Relaxed crystal structures

Er2TeO6 (P42/mnm), relaxed in HSE06:
{"group": "P4_2/mnm", "cell": {"a": 4.908, "c": 9.89}, "sites": [["Er", "4e", 0, 0, 0.3346], ["Te", "2a", 0, 0, 0], ["O", "4f", 0.2776, 0.2776, 0], ["O", "8j", 0.3169, 0.3169, 0.3541]]}

MgSb2O6 (P42/mnm), relaxed in HSE06:
{"group": "P4_2/mnm", "cell": {"a": 4.664, "c": 9.233}, "sites": [["Mg", "2a", 0, 0, 0], ["Sb", "4e", 0, 0, 0.3322], ["O", "4f", 0.3113, 0.3113, 0], ["O", "8j", 0.3012, 0.3012, 0.3273]]}
